Relaxed structures: Zr2B3

A uniaxial stress strained Zr2B3 along [001]. Positive strain is tensile. The atoms and the rest of the lattice relaxed, so that the only stress is the imposed one.

Zr2B3 (Cmcm), relaxed in r2SCAN:
{"group": "Cmcm", "cell": {"a": 3.54, "b": 20.428, "c": 3.198}, "sites": [["B", "4c", 0, 0.3418, 0.25], ["B", "4c", 0, 0.3873, 0.75], ["B", "4c", 0, 0.4775, 0.75], ["Zr", "4c", 0, 0.0674, 0.75], ["Zr", "4c", 0, 0.2018, 0.25]]}

Zr2B3 (Cmcm), relaxed in PBEsol:
{"group": "Cmcm", "cell": {"a": 3.501, "b": 20.299, "c": 3.179}, "sites": [["B", "4c", 0, 0.3414, 0.25], ["B", "4c", 0, 0.387, 0.75], ["B", "4c", 0, 0.4775, 0.75], ["Zr", "4c", 0, 0.0674, 0.75], ["Zr", "4c", 0, 0.2019, 0.25]]}

Zr2B3 (Cmcm), relaxed in HISS:
{"group": "Cmcm", "cell": {"a": 3.516, "b": 20.306, "c": 3.19}, "sites": [["B", "4c", 0, 0.3414, 0.25], ["B", "4c", 0, 0.3874, 0.75], ["B", "4c", 0, 0.4775, 0.75], ["Zr", "4c", 0, 0.0675, 0.75], ["Zr", "4c", 0, 0.2019, 0.25]]}

Zr2B3 (Cmcm), relaxed in HSE06:
{"group": "Cmcm", "cell": {"a": 3.521, "b": 20.346, "c": 3.194}, "sites": [["B", "4c", 0, 0.3414, 0.25], ["B", "4c", 0, 0.3872, 0.75], ["B", "4c", 0, 0.4775, 0.75], ["Zr", "4c", 0, 0.0674, 0.75], ["Zr", "4c", 0, 0.2019, 0.25]]}

Zr2B3 (Cmcm), -1% uniaxial strain along [001], relaxed in r2SCAN:
{"group": "Cmcm", "cell": {"a": 3.547, "b": 20.451, "c": 3.166}, "sites": [["B", "4c", 0, 0.3421, 0.25], ["B", "4c", 0, 0.3872, 0.75], ["B", "4c", 0, 0.4776, 0.75], ["Zr", "4c", 0, 0.0673, 0.75], ["Zr", "4c", 0, 0.2017, 0.25]]}

Zr2B3 (Cmcm), -1% uniaxial strain along [001], relaxed in PBEsol:
{"group": "Cmcm", "cell": {"a": 3.509, "b": 20.32, "c": 3.147}, "sites": [["B", "4c", 0, 0.3417, 0.25], ["B", "4c", 0, 0.387, 0.75], ["B", "4c", 0, 0.4776, 0.75], ["Zr", "4c", 0, 0.0674, 0.75], ["Zr", "4c", 0, 0.2018, 0.25]]}

Zr2B3 (Cmcm), -1% uniaxial strain along [001], relaxed in HISS:
{"group": "Cmcm", "cell": {"a": 3.523, "b": 20.324, "c": 3.158}, "sites": [["B", "4c", 0, 0.3416, 0.25], ["B", "4c", 0, 0.3873, 0.75], ["B", "4c", 0, 0.4775, 0.75], ["Zr", "4c", 0, 0.0674, 0.75], ["Zr", "4c", 0, 0.2018, 0.25]]}

Zr2B3 (Cmcm), -1% uniaxial strain along [001], relaxed in HSE06:
{"group": "Cmcm", "cell": {"a": 3.527, "b": 20.368, "c": 3.162}, "sites": [["B", "4c", 0, 0.3416, 0.25], ["B", "4c", 0, 0.3872, 0.75], ["B", "4c", 0, 0.4775, 0.75], ["Zr", "4c", 0, 0.0674, 0.75], ["Zr", "4c", 0, 0.2019, 0.25]]}

Zr2B3 (Cmcm), +1% uniaxial strain along [001], relaxed in r2SCAN:
{"group": "Cmcm", "cell": {"a": 3.534, "b": 20.406, "c": 3.23}, "sites": [["B", "4c", 0, 0.3415, 0.25], ["B", "4c", 0, 0.3873, 0.75], ["B", "4c", 0, 0.4774, 0.75], ["Zr", "4c", 0, 0.0674, 0.75], ["Zr", "4c", 0, 0.2018, 0.25]]}

Zr2B3 (Cmcm), +1% uniaxial strain along [001], relaxed in PBEsol:
{"group": "Cmcm", "cell": {"a": 3.494, "b": 20.279, "c": 3.21}, "sites": [["B", "4c", 0, 0.3412, 0.75], ["B", "4c", 0, 0.387, 0.25], ["B", "4c", 0, 0.4774, 0.25], ["Zr", "4c", 0, 0.0675, 0.25], ["Zr", "4c", 0, 0.202, 0.75]]}

Zr2B3 (Cmcm), +1% uniaxial strain along [001], relaxed in HISS:
{"group": "Cmcm", "cell": {"a": 3.51, "b": 20.289, "c": 3.222}, "sites": [["B", "4c", 0, 0.3412, 0.25], ["B", "4c", 0, 0.3874, 0.75], ["B", "4c", 0, 0.4774, 0.75], ["Zr", "4c", 0, 0.0675, 0.75], ["Zr", "4c", 0, 0.2019, 0.25]]}

Zr2B3 (Cmcm), +1% uniaxial strain along [001], relaxed in HSE06:
{"group": "Cmcm", "cell": {"a": 3.514, "b": 20.327, "c": 3.226}, "sites": [["B", "4c", 0, 0.3411, 0.75], ["B", "4c", 0, 0.3873, 0.25], ["B", "4c", 0, 0.4774, 0.25], ["Zr", "4c", 0, 0.0675, 0.25], ["Zr", "4c", 0, 0.202, 0.75]]}

Zr2B3 (Cmcm), +2% uniaxial strain along [001], relaxed in r2SCAN:
{"group": "Cmcm", "cell": {"a": 3.527, "b": 20.384, "c": 3.262}, "sites": [["B", "4c", 0, 0.3412, 0.25], ["B", "4c", 0, 0.3874, 0.75], ["B", "4c", 0, 0.4773, 0.75], ["Zr", "4c", 0, 0.0675, 0.75], ["Zr", "4c", 0, 0.2019, 0.25]]}

Zr2B3 (Cmcm), +2% uniaxial strain along [001], relaxed in PBEsol:
{"group": "Cmcm", "cell": {"a": 3.487, "b": 20.259, "c": 3.242}, "sites": [["B", "4c", 0, 0.341, 0.25], ["B", "4c", 0, 0.3871, 0.75], ["B", "4c", 0, 0.4774, 0.75], ["Zr", "4c", 0, 0.0675, 0.75], ["Zr", "4c", 0, 0.202, 0.25]]}

Zr2B3 (Cmcm), +2% uniaxial strain along [001], relaxed in HISS:
{"group": "Cmcm", "cell": {"a": 3.503, "b": 20.273, "c": 3.254}, "sites": [["B", "4c", 0, 0.341, 0.25], ["B", "4c", 0, 0.3875, 0.75], ["B", "4c", 0, 0.4773, 0.75], ["Zr", "4c", 0, 0.0676, 0.75], ["Zr", "4c", 0, 0.202, 0.25]]}

Zr2B3 (Cmcm), +2% uniaxial strain along [001], relaxed in HSE06:
{"group": "Cmcm", "cell": {"a": 3.508, "b": 20.308, "c": 3.258}, "sites": [["B", "4c", 0, 0.3408, 0.75], ["B", "4c", 0, 0.3873, 0.25], ["B", "4c", 0, 0.4773, 0.25], ["Zr", "4c", 0, 0.0676, 0.25], ["Zr", "4c", 0, 0.202, 0.75]]}

Zr2B3 (Cmcm), +2% uniaxial strain along [001], other dimensions held, relaxed in r2SCAN:
{"group": "Cmcm", "cell": {"a": 3.54, "b": 20.428, "c": 3.262}, "sites": [["B", "4c", 0, 0.3413, 0.25], ["B", "4c", 0, 0.3874, 0.75], ["B", "4c", 0, 0.4774, 0.75], ["Zr", "4c", 0, 0.0674, 0.75], ["Zr", "4c", 0, 0.2018, 0.25]]}

Zr2B3 (Cmcm), +2% uniaxial strain along [001], other dimensions held, relaxed in PBEsol:
{"group": "Cmcm", "cell": {"a": 3.501, "b": 20.299, "c": 3.242}, "sites": [["B", "4c", 0, 0.3411, 0.25], ["B", "4c", 0, 0.3871, 0.75], ["B", "4c", 0, 0.4774, 0.75], ["Zr", "4c", 0, 0.0675, 0.75], ["Zr", "4c", 0, 0.2019, 0.25]]}

Zr2B3 (Cmcm), +2% uniaxial strain along [001], other dimensions held, relaxed in HISS:
{"group": "Cmcm", "cell": {"a": 3.516, "b": 20.306, "c": 3.254}, "sites": [["B", "4c", 0, 0.341, 0.25], ["B", "4c", 0, 0.3875, 0.75], ["B", "4c", 0, 0.4773, 0.75], ["Zr", "4c", 0, 0.0675, 0.75], ["Zr", "4c", 0, 0.2019, 0.25]]}

Zr2B3 (Cmcm), +2% uniaxial strain along [001], other dimensions held, relaxed in HSE06:
{"group": "Cmcm", "cell": {"a": 3.521, "b": 20.347, "c": 3.258}, "sites": [["B", "4c", 0, 0.3409, 0.25], ["B", "4c", 0, 0.3873, 0.75], ["B", "4c", 0, 0.4773, 0.75], ["Zr", "4c", 0, 0.0675, 0.75], ["Zr", "4c", 0, 0.2019, 0.25]]}
